Relaxed structures from a DFT study of C on In's site at the P core of the 30° Shockley partial in InP (F-43m)

They can include metastable forms and reference structures, such as a clean host or a free molecule. Learned potentials proposed many of the starting structures, and made any amorphous part.

The defect in the dipole's cell (CIn287P288, charge +1), relaxed in r2SCAN:
576
Lattice="22.3452 -20.4671 0.9988 21.172 20.4671 -0.9253 0 0 16.707" pbc="T T T"
P 13.006 9.756 -0.405
In 27.544 7.233 -0.254
P 27.517 9.79 -0.256
In 15.432 10.609 -0.276
In 29.91 10.666 -0.337
P 15.47 13.175 -0.253
P 17.891 6.394 -0.231
P 25.142 6.378 -0.194
In 20.311 7.232 -0.19
P 20.287 9.786 -0.209
In 22.702 10.634 -0.202
P 22.713 13.191 -0.164
In 17.894 14.031 -0.175
In 25.121 14.043 -0.196
In 25.209 3.822 -0.133
P 17.974 16.593 -0.083
P 25.163 16.6 -0.113
In 20.401 17.465 -0.059
In 22.919 0.415 0.034
P 20.51 -0.431 0.06
In 15.719 0.52 0.146
P 18.284 -3.821 0.232
In 20.692 -2.982 0.189
In 28 -2.99 0.241
P 13.195 -0.172 0.337
P 15.946 -7.207 0.371
P 30.533 -7.247 0.395
P 32.973 -3.754 0.374
In 13.456 -2.844 0.436
In 11.173 -6.522 0.507
In 32.951 -6.343 0.486
P 11.203 -3.99 0.505
P 8.742 -7.255 0.621
In 6.389 -3.016 0.741
In 35.417 -2.968 0.837
P 6.5 -0.451 0.868
In 4.137 0.457 1.004
P 42.973 -0.442 1.097
In 40.58 0.427 1.16
P 4.418 3 1.238
P 35.657 -0.42 1.261
C 11.896 0.653 1.343
In 6.855 3.85 1.272
P 10.315 -0.297 1.419
P 6.924 6.396 1.407
In 35.961 3.916 1.507
P 11.874 2.475 1.579
P 35.973 6.458 1.555
In 9.379 7.156 1.613
P 33.545 3.155 1.715
In 31.14 7.302 1.702
P 31.131 9.847 1.732
In 11.797 10.644 1.662
In 14.267 3.656 1.837
P 14.191 6.249 1.757
P 28.759 6.398 1.829
In 16.621 7.159 1.849
P 16.634 9.733 1.82
In 26.329 10.664 1.839
In 28.807 3.842 1.885
P 21.525 6.38 1.902
In 23.936 7.236 1.893
P 23.92 9.797 1.881
In 19.056 10.605 1.878
P 19.091 13.17 1.915
P 26.355 13.23 1.874
In 21.508 14.035 1.933
P 19.174 2.973 1.954
P 26.419 2.97 1.96
In 21.587 3.822 1.971
P 21.58 16.596 2.023
In 23.994 17.466 1.999
P 31.306 -0.454 2.051
P 24.166 -0.442 2.117
In 19.29 0.421 2.143
In 26.564 0.416 2.079
In 21.947 -16.616 2.245
P 16.875 -0.417 2.225
In 33.545 0.675 2.151
P 19.537 -17.48 2.291
P 22.007 -14.059 2.335
In 24.423 -13.208 2.337
In 21.993 -6.389 2.349
P 21.925 -3.834 2.278
In 17.071 -2.97 2.315
In 24.337 -2.993 2.279
In 17.208 -13.174 2.396
P 17.2 -10.622 2.431
P 24.445 -10.649 2.375
In 19.611 -9.783 2.382
In 26.867 -9.808 2.416
P 19.58 -7.229 2.373
P 26.859 -7.247 2.39
P 29.24 -3.843 2.365
In 31.665 -2.985 2.414
In 14.74 -6.353 2.463
In 29.284 -6.409 2.463
P 14.672 -3.796 2.468
In 10.125 -2.895 2.508
P 31.735 -10.727 2.56
In 12.373 -9.796 2.569
P 12.354 -7.245 2.619
P 34.166 -7.242 2.6
In 7.588 -6.348 2.72
In 36.601 -6.422 2.822
P 7.69 -3.768 2.771
In 7.916 0.507 2.765
P 36.664 -3.855 2.909
In 39.113 -3.019 3.009
P 3.004 -0.44 3.092
P 39.372 -0.464 3.229
In 0.61 0.436 3.152
In 37.004 0.41 3.321
P 8.136 2.973 3.357
P 37.115 2.979 3.562
In 10.649 3.505 3.702
P 10.622 6.148 3.67
In 34.774 7.285 3.662
In 32.341 4.006 3.806
P 32.343 6.526 3.795
In 12.995 7.159 3.821
P 13.005 9.74 3.762
In 29.922 10.676 3.83
P 17.873 6.35 3.947
In 27.547 7.248 3.918
P 27.524 9.804 3.918
In 15.426 10.609 3.895
P 15.457 13.179 3.922
P 15.51 2.905 3.973
P 30.012 2.985 3.971
In 17.925 3.789 4.026
In 25.206 3.826 4.04
P 25.147 6.382 3.979
In 20.293 7.212 3.982
P 20.285 9.772 3.965
In 22.7 10.633 3.97
P 22.728 13.195 4.007
In 17.883 14.028 4.003
In 25.14 14.062 3.973
In 30.092 0.42 4.133
P 22.807 2.969 4.065
P 17.951 16.591 4.103
P 25.226 16.625 4.051
In 20.375 17.46 4.117
P 13.072 -0.468 4.24
P 27.725 -0.459 4.206
P 20.556 -0.436 4.209
In 22.953 0.417 4.192
P 23.138 -17.473 4.332
In 25.559 -16.613 4.334
In 15.489 0.342 4.278
In 18.342 -16.613 4.39
P 25.628 -14.057 4.429
In 20.801 -13.2 4.429
P 23.205 -7.239 4.445
P 18.302 -3.83 4.396
P 25.562 -3.846 4.387
In 20.705 -2.987 4.357
In 27.983 -3.005 4.427
P 18.39 -14.053 4.473
In 28.052 -13.213 4.49
P 28.09 -10.652 4.514
P 20.81 -10.642 4.469
In 15.998 -9.779 4.53
In 23.226 -9.797 4.46
P 15.965 -7.229 4.527
In 18.37 -6.382 4.463
In 25.625 -6.403 4.467
P 13.598 -10.642 4.623
In 30.525 -9.827 4.623
P 30.533 -7.248 4.57
P 32.986 -3.762 4.556
In 13.517 -2.91 4.599
In 32.953 -6.353 4.662
In 11.114 -6.328 4.678
P 11.094 -3.744 4.718
P 8.738 -7.238 4.798
In 6.473 -2.969 4.887
In 35.446 -3.003 5
P 6.797 -0.412 4.958
In 4.331 0.427 5.123
P 42.89 -0.445 5.276
In 33.547 0.668 5.309
P 35.789 -0.467 5.41
In 40.503 0.434 5.359
P 4.453 2.982 5.403
In 6.886 3.821 5.466
P 6.94 6.377 5.568
In 35.967 3.913 5.666
P 35.973 6.455 5.738
In 9.4 7.125 5.729
In 11.798 10.641 5.828
P 11.864 2.807 5.918
P 33.56 3.132 5.851
P 14.232 6.341 5.938
In 31.131 7.308 5.903
P 31.124 9.849 5.91
In 14.267 3.775 6.018
In 28.791 3.846 6.045
P 28.75 6.4 6.002
In 16.655 7.204 6.022
P 16.651 9.767 5.992
In 26.307 10.626 6.016
P 19.18 2.967 6.125
P 26.406 2.968 6.135
In 21.589 3.817 6.145
P 21.519 6.372 6.075
In 23.93 7.22 6.067
P 23.9 9.776 6.057
In 19.072 10.62 6.051
P 19.101 13.182 6.084
P 26.302 13.179 6.056
In 21.517 14.043 6.099
In 24.001 17.48 6.145
P 31.425 -0.411 6.197
P 21.588 16.603 6.183
P 16.945 -0.444 6.287
P 24.136 -0.447 6.306
In 19.335 0.416 6.276
In 26.524 0.414 6.282
In 21.93 -16.61 6.425
P 19.517 -17.475 6.474
P 21.998 -14.053 6.514
In 24.414 -13.197 6.516
In 21.987 -6.39 6.531
P 21.917 -3.836 6.461
P 29.253 -3.829 6.54
In 17.107 -2.985 6.492
In 24.329 -2.997 6.46
In 12.192 0.284 6.501
In 17.207 -13.176 6.575
P 17.196 -10.624 6.617
P 24.442 -10.64 6.552
In 19.607 -9.784 6.564
In 26.865 -9.8 6.594
P 19.574 -7.23 6.556
P 26.861 -7.239 6.567
In 14.763 -6.423 6.635
In 29.289 -6.398 6.638
P 14.735 -3.883 6.607
In 31.679 -2.951 6.586
P 31.744 -10.748 6.71
In 12.371 -9.813 6.705
P 12.357 -7.268 6.702
P 34.165 -7.245 6.776
In 7.528 -6.438 6.905
In 9.934 -3.086 6.926
In 36.596 -6.414 7.005
P 7.534 -3.894 6.99
P 36.645 -3.845 7.111
In 39.089 -3 7.193
P 3.02 -0.424 7.17
In 7.715 0.437 7.215
In 0.62 0.436 7.263
P 39.281 -0.44 7.43
In 36.892 0.467 7.573
P 8.096 2.96 7.567
P 9.966 -0.62 7.745
P 37.091 3.017 7.753
In 34.758 7.289 7.843
In 10.572 3.721 7.896
P 10.585 6.301 7.883
P 13.01 9.779 7.942
In 32.345 3.909 7.97
P 32.349 6.459 7.959
In 13.002 7.205 7.999
In 29.904 10.646 8.013
P 15.556 2.962 8.132
P 29.987 2.999 8.134
P 17.895 6.382 8.123
In 27.541 7.223 8.103
P 20.285 9.78 8.144
P 27.51 9.777 8.097
In 15.437 10.627 8.07
In 22.698 10.627 8.15
P 15.469 13.192 8.094
P 22.804 2.965 8.246
In 17.963 3.829 8.196
In 25.207 3.817 8.225
P 25.138 6.372 8.158
In 20.312 7.224 8.16
P 22.701 13.184 8.187
In 17.895 14.04 8.172
In 25.106 14.036 8.152
P 25.134 16.592 8.234
In 30.151 0.455 8.251
P 17.968 16.601 8.263
In 20.394 17.47 8.284
P 20.527 -0.433 8.402
P 27.767 -0.445 8.357
In 15.866 0.426 8.406
In 22.93 0.411 8.386
P 23.142 -17.475 8.495
In 25.564 -16.613 8.49
In 20.703 -2.983 8.545
P 13.536 -0.498 8.527
In 18.328 -16.605 8.576
P 25.636 -14.057 8.591
In 20.796 -13.196 8.611
In 23.226 -9.793 8.641
P 23.206 -7.236 8.625
In 18.362 -6.388 8.649
In 25.626 -6.397 8.644
P 18.302 -3.834 8.592
P 25.566 -3.839 8.564
In 27.987 -2.992 8.6
P 18.384 -14.045 8.658
In 28.066 -13.222 8.653
P 28.093 -10.659 8.684
P 20.81 -10.638 8.65
In 15.986 -9.795 8.721
P 30.534 -7.254 8.738
P 15.958 -7.245 8.73
P 32.978 -3.757 8.731
In 13.561 -3.043 8.698
P 13.571 -10.625 8.801
In 30.529 -9.835 8.779
In 11.178 -6.564 8.844
In 32.951 -6.344 8.835
P 11.231 -4.052 8.854
P 8.738 -7.281 8.972
In 6.351 -3.004 9.082
In 35.42 -2.936 9.195
P 6.4 -0.441 9.201
In 4.068 0.469 9.334
P 42.95 -0.436 9.432
In 40.552 0.428 9.498
P 35.613 -0.396 9.612
P 4.408 3.004 9.589
In 6.859 3.833 9.639
P 6.923 6.389 9.76
In 35.924 3.901 9.872
P 35.966 6.45 9.916
In 9.361 7.203 9.937
P 9.979 -0.641 9.988
P 11.895 2.926 10.038
P 33.521 3.127 10.047
In 11.8 10.666 10.009
P 14.248 6.381 10.107
In 31.141 7.287 10.06
P 31.128 9.831 10.084
In 14.306 3.824 10.176
P 28.758 6.384 10.184
In 16.671 7.229 10.197
In 23.935 7.222 10.249
P 16.656 9.788 10.171
P 23.904 9.778 10.236
In 19.076 10.632 10.229
In 26.31 10.627 10.194
P 26.306 13.182 10.226
P 19.183 2.974 10.307
P 26.421 2.963 10.316
In 21.593 3.821 10.325
In 28.815 3.826 10.254
P 21.525 6.376 10.257
P 19.094 13.192 10.266
In 21.509 14.045 10.283
In 23.977 17.469 10.344
P 31.267 -0.461 10.352
In 26.557 0.409 10.444
P 21.566 16.604 10.373
P 24.154 -0.442 10.485
In 12.238 0.423 10.481
In 19.355 0.425 10.505
P 19.524 -17.48 10.642
In 21.934 -16.616 10.593
P 21.919 -3.832 10.645
In 24.333 -2.993 10.64
P 16.959 -0.427 10.564
P 22.004 -14.058 10.686
In 24.422 -13.208 10.687
P 24.444 -10.65 10.726
In 19.604 -9.782 10.745
P 26.855 -7.25 10.741
P 19.573 -7.227 10.742
In 21.987 -6.387 10.711
P 29.233 -3.854 10.715
In 17.105 -2.979 10.682
In 33.51 0.66 10.681
In 17.197 -13.174 10.763
P 17.192 -10.619 10.809
In 26.867 -9.809 10.765
In 14.755 -6.407 10.83
In 29.283 -6.417 10.81
P 14.717 -3.855 10.813
In 9.966 -3.104 10.829
In 31.649 -2.967 10.755
P 31.732 -10.69 10.901
In 12.372 -9.817 10.924
P 12.358 -7.271 10.968
P 34.168 -7.224 10.952
In 7.533 -6.436 11.066
P 7.561 -3.886 11.121
In 7.829 0.428 11.132
In 36.603 -6.403 11.173
P 36.666 -3.841 11.263
In 39.115 -3.009 11.362
P 2.967 -0.437 11.436
In 0.578 0.437 11.497
P 39.376 -0.458 11.581
In 36.987 0.379 11.684
P 8.131 2.93 11.708
P 37.099 2.962 11.917
In 10.581 3.751 12.041
In 34.772 7.288 12.023
P 10.583 6.325 12.053
P 13.01 9.791 12.119
In 32.376 3.993 12.165
P 32.345 6.521 12.153
In 13.002 7.219 12.17
In 15.436 10.637 12.249
In 29.924 10.655 12.186
P 15.528 2.974 12.307
P 30.036 2.967 12.326
P 17.889 6.378 12.298
P 25.15 6.375 12.336
In 20.309 7.224 12.339
In 27.553 7.236 12.276
P 20.288 9.782 12.32
P 27.524 9.791 12.273
In 22.701 10.634 12.326
P 15.462 13.201 12.275
In 25.125 14.051 12.328
P 22.812 2.967 12.422
In 17.952 3.823 12.374
In 25.214 3.818 12.399
P 22.716 13.194 12.362
In 17.888 14.042 12.359
P 25.189 16.613 12.405
In 30.118 0.388 12.481
P 17.954 16.601 12.459
In 20.378 17.465 12.476
P 27.733 -0.46 12.564
P 20.546 -0.428 12.612
In 15.675 0.435 12.604
In 22.952 0.416 12.573
P 23.125 -17.473 12.679
In 18.32 -16.622 12.744
In 25.545 -16.609 12.679
P 25.562 -3.848 12.743
In 20.706 -2.98 12.729
P 13.251 -0.446 12.683
P 18.389 -14.059 12.83
P 25.628 -14.054 12.78
In 20.799 -13.204 12.783
In 28.053 -13.208 12.839
P 20.812 -10.645 12.825
In 23.228 -9.8 12.814
P 23.207 -7.242 12.801
In 18.364 -6.374 12.834
In 25.627 -6.405 12.821
P 18.297 -3.818 12.784
In 27.982 -3.006 12.779
P 28.092 -10.648 12.866
In 15.991 -9.757 12.91
P 15.951 -7.197 12.936
P 30.538 -7.237 12.922
P 32.993 -3.74 12.901
In 13.48 -2.993 12.869
P 13.597 -10.635 12.988
In 30.524 -9.813 12.978
In 11.113 -6.363 13.024
In 32.956 -6.329 13.015
P 11.062 -3.777 13.034
P 8.733 -7.26 13.145
In 6.43 -3.001 13.243
P 6.72 -0.44 13.314
In 35.461 -2.98 13.364
In 4.283 0.429 13.47
In 33.594 0.652 13.492
P 42.901 -0.442 13.645
In 40.51 0.428 13.717
P 4.435 2.982 13.749
P 35.841 -0.474 13.817
In 6.868 3.821 13.78
P 6.929 6.379 13.923
In 35.957 3.908 14.021
P 35.979 6.454 14.094
In 9.366 7.182 14.129
P 11.837 2.922 14.206
P 33.572 3.103 14.219
In 11.799 10.654 14.194
In 14.266 3.82 14.348
P 14.231 6.376 14.283
In 31.141 7.308 14.261
P 16.653 9.781 14.345
P 31.131 9.854 14.273
In 28.815 3.836 14.392
P 21.521 6.374 14.434
P 28.76 6.396 14.361
In 16.662 7.221 14.371
In 23.933 7.221 14.421
P 23.902 9.778 14.412
In 19.076 10.628 14.405
In 26.31 10.626 14.368
P 19.103 13.188 14.441
P 26.303 13.18 14.408
P 19.182 2.975 14.478
P 26.422 2.968 14.494
In 21.595 3.818 14.498
In 21.52 14.046 14.458
P 21.591 16.606 14.544
In 24.006 17.479 14.512
P 31.479 -0.386 14.557
In 26.549 0.413 14.645
P 16.854 -0.406 14.738
P 24.154 -0.444 14.677
In 19.287 0.425 14.672
P 19.516 -17.479 14.822
In 21.927 -16.615 14.777
P 21.923 -3.835 14.823
In 24.336 -2.995 14.818
In 12.087 0.441 14.772
P 22.002 -14.057 14.866
In 17.209 -13.173 14.93
In 24.417 -13.2 14.869
P 24.447 -10.642 14.904
In 19.612 -9.782 14.919
In 26.87 -9.799 14.947
P 19.579 -7.228 14.915
P 26.867 -7.238 14.919
In 21.992 -6.39 14.887
P 29.262 -3.827 14.89
In 17.071 -2.957 14.856
In 31.681 -2.919 14.924
P 17.201 -10.62 14.979
In 29.294 -6.394 14.991
In 14.729 -6.313 15.024
P 14.647 -3.728 15.018
P 31.733 -10.707 15.088
In 12.374 -9.791 15.068
P 12.352 -7.237 15.074
P 34.165 -7.233 15.133
In 9.93 -3.094 15.242
In 7.531 -6.445 15.25
P 7.534 -3.898 15.332
In 36.6 -6.417 15.366
P 36.656 -3.854 15.469
In 7.681 0.456 15.522
In 39.097 -3 15.554
P 3.046 -0.427 15.556
In 0.64 0.432 15.636
P 39.322 -0.445 15.807
P 9.961 -0.588 15.916
In 36.939 0.464 15.92
P 8.065 2.965 15.898
P 37.106 3.015 16.104
In 10.539 3.68 16.243
In 34.764 7.301 16.19
In 32.366 3.909 16.304
P 10.578 6.267 16.25
P 32.359 6.461 16.323
In 12.992 7.177 16.365
P 15.561 3.022 16.459
P 30.007 3.003 16.498
In 17.983 3.849 16.549
In 30.2 0.46 16.594
P 22.804 2.968 16.601
P 27.81 -0.439 16.724
P 23.144 -17.477 16.849
In 25.565 -16.618 16.845
In 18.342 -16.609 16.929
P 25.633 -14.061 16.949
P 25.579 -3.838 16.917
P 18.395 -14.05 17.006
In 20.804 -13.199 16.963
In 28.059 -13.22 17.008
P 28.092 -10.657 17.042
P 20.82 -10.641 17
In 23.234 -9.795 16.992
P 23.217 -7.238 16.976
In 18.359 -6.376 17
In 25.635 -6.396 16.996
In 15.981 -9.766 17.066
P 13.573 -10.611 17.159
In 30.524 -9.826 17.16
